Relaxed structures from a DFT study of Mn on Cu's site at the intrinsic stacking fault on (111) in Cu (Fm-3m)

They can include metastable forms and reference structures, such as a clean host or a free molecule. Learned potentials proposed many of the starting structures, and made any amorphous part.

A guest at one site (Cu131Mn, net moment 4.2 μB), relaxed in r2SCAN:
132
Lattice="7.5852 -4.3793 0 0 8.7586 0 0 0 22.7193" pbc="T T T"
Cu 5.057 -2.92 2.059
Cu 7.559 -2.92 2.059
Cu 3.806 -0.752 2.059
Cu 6.321 -0.73 2.059
Mn 2.528 1.46 2.059
Cu 5.083 1.46 2.059
Cu 6.321 3.649 2.059
Cu 1.251 3.672 2.059
Cu 3.806 3.672 2.059
Cu 0 5.839 2.059
Cu 2.528 5.839 2.059
Cu 1.251 8.006 2.059
Cu 2.528 -1.452 4.126
Cu 5.065 -1.463 4.13
Cu 6.328 0.724 4.13
Cu 0.007 2.915 4.126
Cu 5.05 2.915 4.126
Cu 7.577 2.916 4.13
Cu 1.266 5.118 4.13
Cu 3.791 5.118 4.13
Cu 6.314 5.104 4.13
Cu 1.249 0.721 4.153
Cu 3.808 0.721 4.153
Cu 2.528 2.937 4.153
Cu 3.793 -2.186 6.192
Cu 6.324 -2.192 6.192
Cu 2.528 0 6.202
Cu 5.065 -0.005 6.204
Cu 1.264 2.19 6.202
Cu 3.793 2.19 6.202
Cu 6.318 2.187 6.192
Cu 0.004 4.378 6.192
Cu 2.528 4.389 6.204
Cu 5.053 4.378 6.192
Cu 7.577 4.374 6.204
Cu 1.263 6.573 6.192
Cu 5.057 -2.92 8.255
Cu 1.263 -0.73 8.258
Cu 3.794 -0.73 8.258
Cu 6.325 -0.732 8.259
Cu -0.001 1.459 8.258
Cu 2.528 1.46 8.261
Cu 5.057 1.459 8.258
Cu 6.317 3.647 8.259
Cu 1.265 3.65 8.258
Cu 3.792 3.65 8.258
Cu 0 5.839 8.255
Cu 2.528 5.844 8.259
Cu 6.321 -3.65 10.321
Cu 2.528 -1.458 10.324
Cu 5.057 -1.46 10.321
Cu 1.264 0.73 10.322
Cu 3.793 0.73 10.322
Cu 6.321 0.73 10.321
Cu 0.001 2.919 10.324
Cu 2.528 2.92 10.322
Cu 5.055 2.919 10.324
Cu 1.264 5.109 10.321
Cu 3.793 5.109 10.321
Cu 0 7.299 10.321
Cu 5.057 -2.92 12.392
Cu 1.263 -0.73 12.394
Cu 3.793 -0.73 12.394
Cu 6.321 -0.73 12.393
Cu 0 1.459 12.394
Cu 2.528 1.46 12.392
Cu 5.057 1.459 12.394
Cu 6.321 3.649 12.393
Cu 1.265 3.65 12.394
Cu 3.792 3.65 12.394
Cu 0 5.839 12.392
Cu 2.528 5.839 12.393
Cu 6.321 -3.649 14.458
Cu 2.528 -1.46 14.457
Cu 5.057 -1.46 14.458
Cu 1.265 0.73 14.457
Cu 3.792 0.73 14.457
Cu 6.321 0.73 14.458
Cu 0 2.919 14.457
Cu 2.528 2.919 14.457
Cu 5.057 2.919 14.457
Cu 1.264 5.109 14.458
Cu 3.793 5.109 14.458
Cu 0 7.299 14.458
Cu 3.793 -2.19 16.519
Cu 6.321 -2.189 16.519
Cu 0.001 0.001 16.517
Cu 2.528 0 16.518
Cu 5.056 0.001 16.517
Cu 1.264 2.19 16.518
Cu 3.793 2.19 16.518
Cu 6.321 2.19 16.519
Cu 0 4.379 16.519
Cu 2.528 4.378 16.517
Cu 5.057 4.379 16.519
Cu 1.264 6.569 16.519
Cu 5.057 -2.92 18.582
Cu 1.265 -0.731 18.579
Cu 3.792 -0.731 18.579
Cu 6.317 -0.728 18.578
Cu -0.001 1.461 18.579
Cu 2.528 1.46 18.576
Cu 5.057 1.461 18.579
Cu 1.263 3.65 18.579
Cu 3.794 3.65 18.579
Cu 6.325 3.652 18.578
Cu 0 5.839 18.582
Cu 2.528 5.834 18.578
Cu 6.324 -3.647 20.645
Cu 5.053 -1.459 20.645
Cu 7.577 -1.455 20.634
Cu 1.264 0.73 20.635
Cu 3.793 0.73 20.635
Cu 6.318 0.732 20.645
Cu 2.528 2.92 20.635
Cu 5.065 2.924 20.634
Cu 1.263 5.105 20.645
Cu 3.793 5.105 20.645
Cu 0.004 7.3 20.645
Cu 2.528 7.289 20.634
Cu 6.314 -2.184 22.708
Cu 0.007 0.004 22.712
Cu 2.528 -0.018 22.684
Cu 5.05 0.004 22.712
Cu 7.577 0.003 22.708
Cu 1.249 2.198 22.684
Cu 3.808 2.198 22.684
Cu 6.328 2.195 22.708
Cu 2.528 4.371 22.712
Cu 5.065 4.382 22.708
Cu 1.266 6.56 22.708
Cu 3.791 6.56 22.708

A guest at one site (Cu131Mn, net moment 4.3 μB), relaxed in r2SCAN:
132
Lattice="7.5852 -4.3793 0 0 8.7586 0 0 0 22.7193" pbc="T T T"
Cu 5.056 -2.919 2.056
Cu 1.264 -0.73 2.054
Cu 3.792 -0.729 2.054
Cu 6.321 -0.73 2.056
Cu 0 1.46 2.054
Cu 2.529 1.46 2.054
Cu 5.057 1.46 2.056
Cu 1.264 3.648 2.054
Cu 3.793 3.65 2.056
Cu 6.322 3.65 2.054
Cu 0 5.839 2.056
Cu 2.528 5.839 2.056
Cu 6.32 -3.649 4.116
Cu 5.053 -1.458 4.115
Cu 7.584 -1.46 4.116
Cu 1.264 0.73 4.112
Cu 3.793 0.731 4.116
Cu 6.321 0.73 4.12
Cu 2.529 2.92 4.116
Cu 5.06 2.922 4.115
Cu 1.264 5.105 4.115
Cu 3.793 5.109 4.12
Cu 0 7.298 4.116
Cu 2.528 7.298 4.116
Cu 3.789 -2.188 6.183
Cu 6.313 -2.185 6.171
Cu 0 0 6.172
Cu 2.528 0 6.172
Cu 5.053 0.002 6.183
Cu 1.264 2.19 6.172
Cu 3.801 2.194 6.171
Cu 6.325 2.191 6.183
Cu 0 4.375 6.183
Cu 2.529 4.375 6.183
Cu 5.06 4.382 6.183
Cu 1.264 6.559 6.171
Cu 5.049 -2.912 8.243
Cu 7.57 -2.911 8.221
Cu 6.311 -0.727 8.243
Cu 2.543 1.468 8.221
Cu 5.065 1.467 8.243
Cu 3.803 3.653 8.243
Cu 0.002 5.829 8.243
Cu 2.526 5.829 8.243
Cu 1.264 8.012 8.221
Cu 3.783 -0.724 8.251
Cu 1.264 3.638 8.251
Cu 6.331 3.655 8.251
Cu 5.052 -1.457 10.318
Cu 7.565 -1.439 10.318
Mn 1.264 0.73 10.322
Cu 3.82 0.737 10.318
Cu 6.321 0.73 10.318
Cu 2.548 2.94 10.318
Cu 5.062 2.922 10.318
Cu 7.577 2.892 10.318
Cu 1.264 5.104 10.318
Cu 3.793 5.109 10.318
Cu 6.293 5.116 10.318
Cu 2.536 7.271 10.318
Cu 5.049 -2.914 12.399
Cu 7.569 -2.91 12.42
Cu 3.783 -0.724 12.393
Cu 6.312 -0.726 12.399
Cu 2.545 1.469 12.42
Cu 5.065 1.465 12.399
Cu 1.264 3.639 12.393
Cu 3.801 3.653 12.399
Cu 6.33 3.655 12.393
Cu 0.001 5.83 12.399
Cu 2.528 5.83 12.399
Cu 1.264 8.01 12.42
Cu 5.057 -1.46 14.464
Cu 7.584 -1.455 14.472
Cu 1.264 0.73 14.471
Cu 3.797 0.728 14.472
Cu 6.321 0.73 14.467
Cu 2.529 2.925 14.472
Cu 5.057 2.92 14.464
Cu 7.581 2.916 14.472
Cu 1.264 5.109 14.464
Cu 3.793 5.109 14.467
Cu 6.316 5.107 14.472
Cu 2.532 7.296 14.472
Cu 3.795 -2.19 16.53
Cu 6.321 -2.19 16.529
Cu 0 0 16.529
Cu 2.529 0 16.529
Cu 5.058 -0.002 16.53
Cu 1.264 2.19 16.529
Cu 3.792 2.189 16.529
Cu 6.319 2.189 16.53
Cu 0 4.382 16.53
Cu 2.528 4.382 16.53
Cu 5.055 4.378 16.53
Cu 1.264 6.569 16.529
Cu 5.057 -2.92 18.591
Cu 1.264 -0.73 18.59
Cu 3.793 -0.73 18.59
Cu 6.322 -0.73 18.591
Cu 0 1.46 18.59
Cu 2.529 1.46 18.59
Cu 5.056 1.459 18.591
Cu 1.264 3.649 18.59
Cu 3.792 3.649 18.591
Cu 6.321 3.649 18.59
Cu 0 5.84 18.591
Cu 2.529 5.84 18.591
Cu 6.321 -3.65 20.652
Cu 2.529 -1.46 20.652
Cu 5.057 -1.46 20.652
Cu 1.264 0.73 20.65
Cu 3.793 0.73 20.652
Cu 6.321 0.73 20.651
Cu 0 2.92 20.652
Cu 2.528 2.92 20.652
Cu 5.057 2.92 20.652
Cu 1.264 5.109 20.652
Cu 3.793 5.109 20.651
Cu 0 7.299 20.652
Cu 3.792 -2.19 22.713
Cu 6.321 -2.19 22.713
Cu 0 0 22.712
Cu 2.528 0 22.712
Cu 5.057 0 22.713
Cu 1.264 2.189 22.712
Cu 3.793 2.19 22.713
Cu 6.321 2.189 22.713
Cu 0 4.379 22.713
Cu 2.529 4.379 22.713
Cu 5.057 4.38 22.713
Cu 1.264 6.569 22.713

A guest at one site (Cu131Mn, net moment 4.2 μB), relaxed in r2SCAN:
132
Lattice="7.5852 -4.3793 0 0 8.7586 0 0 0 22.7193" pbc="T T T"
Cu 2.528 1.46 2.049
Cu 5.057 -2.92 2.055
Cu 1.265 -0.731 2.052
Cu 3.792 -0.731 2.052
Cu 6.317 -0.728 2.051
Cu -0.001 1.461 2.052
Cu 5.057 1.461 2.052
Cu 1.263 3.65 2.052
Cu 3.794 3.65 2.052
Cu 6.325 3.652 2.051
Cu 0 5.839 2.055
Cu 2.528 5.835 2.051
Cu 6.324 -3.647 4.118
Cu 5.053 -1.458 4.118
Cu 7.577 -1.455 4.107
Cu 1.264 0.73 4.109
Cu 3.793 0.73 4.109
Cu 6.318 0.732 4.118
Cu 2.528 2.92 4.109
Cu 5.065 2.924 4.107
Cu 1.264 5.106 4.118
Cu 3.793 5.106 4.118
Cu 0.004 7.3 4.118
Cu 2.528 7.289 4.107
Cu 6.314 -2.184 6.181
Cu 0.007 0.004 6.185
Cu 2.528 -0.017 6.158
Cu 5.05 0.004 6.185
Cu 7.577 0.003 6.181
Cu 1.249 2.198 6.158
Cu 3.807 2.198 6.158
Cu 6.328 2.195 6.181
Cu 2.528 4.371 6.185
Cu 5.065 4.382 6.181
Cu 1.266 6.56 6.181
Cu 3.791 6.56 6.181
Cu 5.057 -2.92 8.25
Cu 0 5.839 8.25
Cu 7.559 -2.919 8.25
Cu 3.805 -0.753 8.25
Cu 6.321 -0.73 8.251
Mn 2.528 1.46 8.255
Cu 5.083 1.46 8.25
Cu 6.321 3.65 8.251
Cu 1.251 3.672 8.25
Cu 3.806 3.672 8.25
Cu 2.528 5.839 8.251
Cu 1.251 8.006 8.25
Cu 2.528 -1.452 10.322
Cu 5.064 -1.464 10.324
Cu 1.247 0.72 10.346
Cu 3.81 0.72 10.346
Cu 6.328 0.726 10.324
Cu 0.007 2.916 10.322
Cu 2.528 2.939 10.346
Cu 5.05 2.916 10.322
Cu 7.578 2.916 10.324
Cu 1.264 5.117 10.324
Cu 3.792 5.117 10.324
Cu 6.314 5.105 10.324
Cu 5.057 -2.92 12.399
Cu 7.58 -2.917 12.405
Cu 3.793 -0.735 12.405
Cu 6.319 -0.729 12.397
Cu 2.528 1.46 12.402
Cu 5.061 1.462 12.405
Cu 1.26 3.652 12.405
Cu 3.797 3.652 12.405
Cu 6.322 3.65 12.397
Cu 0 5.839 12.399
Cu 2.528 5.837 12.397
Cu 1.264 8.023 12.405
Cu 5.058 -1.461 14.466
Cu 7.584 -1.459 14.467
Cu 1.264 0.73 14.466
Cu 3.793 0.73 14.466
Cu 6.322 0.729 14.466
Cu 2.528 2.92 14.466
Cu 5.058 2.92 14.467
Cu 7.584 2.919 14.466
Cu 1.264 5.111 14.466
Cu 3.793 5.111 14.466
Cu 6.32 5.109 14.466
Cu 2.528 7.297 14.467
Cu 3.793 -2.189 16.527
Cu 6.321 -2.19 16.527
Cu 0 0 16.525
Cu 2.528 0 16.526
Cu 5.057 0 16.525
Cu 1.264 2.19 16.526
Cu 3.793 2.19 16.526
Cu 6.321 2.189 16.527
Cu 0.001 4.379 16.527
Cu 2.528 4.38 16.525
Cu 5.056 4.379 16.527
Cu 1.264 6.57 16.527
Cu 5.057 -2.92 18.588
Cu 1.264 -0.73 18.588
Cu 3.793 -0.73 18.588
Cu 6.321 -0.73 18.588
Cu 0 1.459 18.588
Cu 2.528 1.46 18.586
Cu 5.057 1.459 18.588
Cu 1.265 3.65 18.588
Cu 3.792 3.65 18.588
Cu 6.321 3.649 18.588
Cu 0 5.839 18.588
Cu 2.528 5.839 18.588
Cu 6.321 -3.649 20.649
Cu 2.528 -1.46 20.648
Cu 5.057 -1.46 20.649
Cu 1.265 0.73 20.648
Cu 3.792 0.73 20.648
Cu 6.321 0.73 20.649
Cu 0 2.919 20.648
Cu 2.528 2.919 20.648
Cu 5.057 2.919 20.648
Cu 1.264 5.109 20.649
Cu 3.793 5.109 20.649
Cu 0 7.299 20.649
Cu 3.793 -2.19 22.711
Cu 6.321 -2.189 22.711
Cu 0.001 0.001 22.709
Cu 2.528 0 22.71
Cu 5.056 0.001 22.709
Cu 1.264 2.19 22.71
Cu 3.793 2.19 22.71
Cu 6.321 2.19 22.711
Cu 0 4.379 22.711
Cu 2.528 4.378 22.709
Cu 5.057 4.379 22.711
Cu 1.264 6.569 22.711

A guest at one site (Cu131Mn, net moment 4.2 μB), relaxed in r2SCAN:
132
Lattice="7.5852 -4.3793 0 0 8.7586 0 0 0 22.7193" pbc="T T T"
Cu 5.048 -2.915 2.043
Cu 1.264 -0.73 2.044
Cu 0 1.46 2.044
Cu 2.537 1.465 2.043
Cu 6.321 3.649 2.044
Cu 0 5.829 2.043
Cu 3.79 -0.727 2.054
Cu 6.32 -0.734 2.054
Cu 5.06 1.461 2.054
Cu 1.265 3.646 2.054
Cu 3.795 3.652 2.054
Cu 2.525 5.84 2.054
Cu 6.306 -3.641 4.094
Cu 2.521 -1.456 4.121
Cu 5.049 -1.457 4.117
Cu 1.279 0.739 4.094
Cu 3.799 0.735 4.117
Cu 6.322 0.721 4.117
Cu 0 2.911 4.121
Cu 2.536 2.923 4.117
Cu 5.064 2.924 4.121
Cu 1.263 5.101 4.117
Cu 3.786 5.115 4.117
Cu 0 7.281 4.094
Cu 3.792 -2.19 6.187
Cu 6.308 -2.167 6.187
Mn 0 0 6.187
Cu 2.554 0 6.187
Cu 5.057 0 6.187
Cu 1.277 2.212 6.187
Cu 3.793 2.19 6.187
Cu 6.308 2.167 6.187
Cu 0 4.379 6.187
Cu 2.528 4.379 6.187
Cu 5.031 4.379 6.187
Cu 1.277 6.546 6.187
Cu 5.064 -2.923 8.253
Cu 1.279 -0.739 8.28
Cu 3.799 -0.735 8.257
Cu 6.322 -0.721 8.257
Cu 0 1.477 8.28
Cu 2.522 1.456 8.253
Cu 5.049 1.456 8.257
Cu 3.786 3.644 8.257
Cu 6.306 3.641 8.28
Cu 1.263 3.658 8.257
Cu 0 5.847 8.253
Cu 2.536 5.836 8.257
Cu 6.321 -3.649 10.332
Cu 2.537 -1.464 10.334
Cu 5.06 -1.461 10.323
Cu 1.264 0.73 10.332
Cu 3.79 0.727 10.323
Cu 6.32 0.733 10.323
Cu 0 2.929 10.334
Cu 2.525 2.919 10.323
Cu 5.049 2.915 10.334
Cu 1.265 5.113 10.323
Cu 3.795 5.107 10.323
Cu 0 7.299 10.332
Cu 5.055 -2.919 12.398
Cu 1.265 -0.73 12.4
Cu 3.794 -0.729 12.399
Cu 6.319 -0.729 12.399
Cu 0 1.461 12.4
Cu 2.53 1.461 12.398
Cu 5.057 1.458 12.399
Cu 6.32 3.649 12.4
Cu 1.266 3.651 12.399
Cu 3.791 3.65 12.399
Cu 0 5.837 12.398
Cu 2.529 5.837 12.399
Cu 6.321 -3.649 14.463
Cu 2.529 -1.46 14.463
Cu 5.057 -1.46 14.464
Cu 1.264 0.73 14.463
Cu 3.792 0.729 14.464
Cu 6.321 0.73 14.464
Cu 0 2.92 14.463
Cu 2.528 2.919 14.464
Cu 5.056 2.919 14.463
Cu 1.264 5.11 14.464
Cu 3.793 5.109 14.464
Cu 0 7.298 14.463
Cu 3.793 -2.19 16.524
Cu 6.321 -2.189 16.524
Cu 0 0 16.522
Cu 2.528 -0.001 16.524
Cu 5.057 0 16.524
Cu 1.264 2.19 16.524
Cu 3.792 2.19 16.524
Cu 6.321 2.19 16.524
Cu 0 4.38 16.524
Cu 2.528 4.379 16.524
Cu 5.057 4.379 16.524
Cu 1.265 6.569 16.524
Cu 5.057 -2.92 18.584
Cu 1.263 -0.729 18.584
Cu 3.793 -0.73 18.585
Cu 6.321 -0.73 18.585
Cu 0 1.459 18.584
Cu 2.528 1.46 18.584
Cu 5.057 1.46 18.585
Cu 1.264 3.649 18.585
Cu 3.792 3.65 18.585
Cu 6.322 3.65 18.584
Cu 0 5.839 18.584
Cu 2.528 5.839 18.585
Cu 6.321 -3.649 20.646
Cu 2.527 -1.459 20.644
Cu 5.057 -1.46 20.647
Cu 1.265 0.73 20.646
Cu 3.793 0.73 20.647
Cu 6.321 0.73 20.647
Cu 0 2.918 20.644
Cu 2.529 2.92 20.647
Cu 5.058 2.92 20.644
Cu 1.264 5.109 20.647
Cu 3.792 5.109 20.647
Cu 0 7.298 20.646
Cu 3.789 -2.187 22.706
Cu 6.32 -2.189 22.707
Cu 0 0 22.704
Cu 2.529 0.001 22.707
Cu 5.057 0 22.71
Cu 1.265 2.19 22.707
Cu 3.797 2.192 22.706
Cu 6.321 2.189 22.707
Cu 0 4.375 22.706
Cu 2.528 4.379 22.71
Cu 5.056 4.38 22.707
Cu 1.264 6.568 22.707

A guest at one site (Cu131Mn, net moment 4.2 μB), relaxed in r2SCAN:
132
Lattice="7.5852 -4.3793 0 0 8.7586 0 0 0 22.7193" pbc="T T T"
Cu 5.064 -2.924 2.062
Cu 1.279 -0.739 2.089
Cu 3.799 -0.735 2.066
Cu 6.322 -0.721 2.066
Cu 0 1.477 2.089
Cu 2.521 1.456 2.062
Cu 5.049 1.457 2.066
Cu 3.786 3.644 2.066
Cu 6.306 3.641 2.089
Cu 1.263 3.658 2.066
Cu 0 5.847 2.062
Cu 2.537 5.836 2.066
Cu 6.321 -3.649 4.138
Cu 2.537 -1.465 4.14
Cu 5.06 -1.461 4.128
Cu 1.264 0.73 4.138
Cu 3.79 0.727 4.128
Cu 6.32 0.734 4.128
Cu 0 2.929 4.14
Cu 2.525 2.918 4.128
Cu 5.048 2.915 4.14
Cu 1.265 5.113 4.128
Cu 3.795 5.107 4.128
Cu 0 7.299 4.138
Cu 3.797 -2.192 6.196
Cu 6.321 -2.189 6.195
Cu 0 0 6.198
Cu 2.529 -0.001 6.195
Cu 5.057 0 6.192
Cu 1.264 2.191 6.195
Cu 3.789 2.187 6.196
Cu 6.32 2.19 6.195
Cu 0 4.384 6.196
Cu 2.528 4.379 6.192
Cu 5.056 4.378 6.195
Cu 1.265 6.569 6.195
Cu 5.058 -2.92 8.256
Cu 1.265 -0.73 8.255
Cu 3.793 -0.73 8.254
Cu 6.321 -0.73 8.254
Cu 0 1.46 8.255
Cu 2.527 1.459 8.256
Cu 5.057 1.46 8.254
Cu 1.264 3.65 8.254
Cu 3.792 3.649 8.254
Cu 6.321 3.649 8.255
Cu 0 5.84 8.256
Cu 2.529 5.839 8.254
Cu 6.321 -3.65 10.32
Cu 2.529 -1.46 10.32
Cu 5.057 -1.459 10.319
Cu 1.264 0.73 10.32
Cu 3.793 0.73 10.319
Cu 6.321 0.73 10.319
Cu 0 2.92 10.32
Cu 2.528 2.92 10.319
Cu 5.057 2.919 10.32
Cu 1.265 5.109 10.319
Cu 3.792 5.109 10.319
Cu 0 7.299 10.32
Cu 5.057 -2.919 12.39
Cu 1.264 -0.73 12.39
Cu 3.793 -0.73 12.391
Cu 6.321 -0.73 12.391
Cu 0 1.459 12.39
Cu 2.529 1.46 12.39
Cu 5.057 1.459 12.391
Cu 1.265 3.649 12.391
Cu 3.792 3.65 12.391
Cu 6.321 3.65 12.39
Cu 0 5.839 12.39
Cu 2.528 5.839 12.391
Cu 6.321 -3.649 14.454
Cu 2.527 -1.459 14.453
Cu 5.057 -1.46 14.456
Cu 1.265 0.73 14.454
Cu 3.793 0.73 14.456
Cu 6.321 0.73 14.456
Cu 0 2.918 14.453
Cu 2.529 2.92 14.456
Cu 5.058 2.92 14.453
Cu 1.264 5.109 14.456
Cu 3.792 5.109 14.456
Cu 0 7.298 14.454
Cu 3.789 -2.187 16.514
Cu 6.32 -2.19 16.515
Cu 0 0 16.512
Cu 2.529 0.001 16.515
Cu 5.057 0 16.518
Cu 1.265 2.19 16.515
Cu 3.797 2.192 16.514
Cu 6.321 2.189 16.515
Cu 0 4.375 16.514
Cu 2.528 4.379 16.518
Cu 5.056 4.38 16.515
Cu 1.264 6.568 16.515
Cu 5.048 -2.915 18.569
Cu 1.264 -0.73 18.571
Cu 3.79 -0.727 18.581
Cu 6.32 -0.734 18.581
Cu 0 1.46 18.571
Cu 2.537 1.465 18.569
Cu 5.06 1.461 18.581
Cu 1.265 3.646 18.581
Cu 6.321 3.649 18.571
Cu 3.795 3.652 18.581
Cu 0 5.829 18.569
Cu 2.525 5.84 18.581
Cu 6.306 -3.641 20.62
Cu 2.521 -1.456 20.648
Cu 5.049 -1.457 20.644
Cu 1.279 0.739 20.62
Cu 3.799 0.735 20.644
Cu 6.322 0.721 20.644
Cu 0 2.911 20.648
Cu 2.537 2.923 20.644
Cu 5.064 2.924 20.648
Cu 1.263 5.101 20.644
Cu 3.786 5.115 20.644
Cu 0 7.281 20.62
Cu 3.793 -2.19 22.714
Cu 6.308 -2.167 22.714
Mn 0 0 22.714
Cu 2.554 0 22.714
Cu 5.057 0 22.714
Cu 1.277 2.212 22.714
Cu 3.793 2.19 22.714
Cu 6.308 2.167 22.714
Cu 0 4.379 22.714
Cu 2.528 4.379 22.714
Cu 5.031 4.379 22.714
Cu 1.277 6.546 22.714
